Crystal record: V2Pd (Cmcm)

V2Pd was modelled from V2Pd (Fmmm; itself a constructed crystal) by rearranging the V and Pd atoms into a pattern of space group Cmcm.

Method
VASP relaxed the cell in r2SCAN, with PBE PAW potentials (V_sv, Pd), a 500 eV cutoff, Gaussian smearing of 0.1 eV. That geometry also served for RPA@r2SCAN (VASP). A copy was also relaxed with PBEsol (VASP).

Computing times, on virtual CPUs of a shared Intel Xeon server
Method | k-points | One run
r2SCAN (VASP) | 12×10×10 | not given
r2SCAN (GPAW) | 12×10×10 | 8.2 min on 8 CPUs
PBEsol (VASP) | 12×10×10 | not given
r2SCAN+rVV10 (VASP) | 12×10×10 | not given
RPA@r2SCAN (VASP) | n/a | not given
One run is the wall time to compute the 6-atom cell from scratch, at fixed geometry with those k-points, plus any analysis of its bands, orbitals and charges, which differs between methods. The RPA's time for a cell covers about twenty starts of its program, on the primitive cell and several k-meshes, which count as one run.

The RPA's numerical error is about 5 meV per atom in a crystal with a clear gap and 15 in one without, or at times three times that, so it doesn't resolve smaller differences. The density of states is a broadened average over interpolated bands, and can be 20% or more from the value at the Fermi level itself.

Structure
The crystal is orthorhombic (Cmcm). Its primitive cell in POSCAR format:
V2Pd
1.0
-3.054 0 0
0 4.2823 0.0193
0 -2.1128 -6.3123
V Pd
4 2
Direct
0.5 0.1764 0.3527
0 0.6636 0.3273
0 0.3427 0.6854
0.5 0.4973 0.9946
0.5 0.8288 0.6576
0 0.0112 0.0224

Properties
Formation energy (eV/atom): r2SCAN gives −0.130, PBEsol gives −0.132, RPA@r2SCAN gives −0.158
Volume per atom (Å³): r2SCAN gives 13.74, PBEsol gives 13.42
Density of states within 0.4 eV of E_F (states/eV per atom): r2SCAN gives 1.00, PBEsol gives 1.07

It has no band gap in r2SCAN, and the states at the Fermi level are mainly V d. The force field MEAM has no result, as it relaxes the crystal to another structure.

Stability
At 0 K, the machine-learned potential PET-OMAD-S finds it unstable, with imaginary vibration in a supercell of 24 atoms (down to 33i cm⁻¹). In r2SCAN another ordering, of space group Fmmm, lies 33 meV/atom lower. In RPA@r2SCAN (VASP), at the r2SCAN geometry, another ordering, of space group Fmmm, lies 28 meV/atom lower.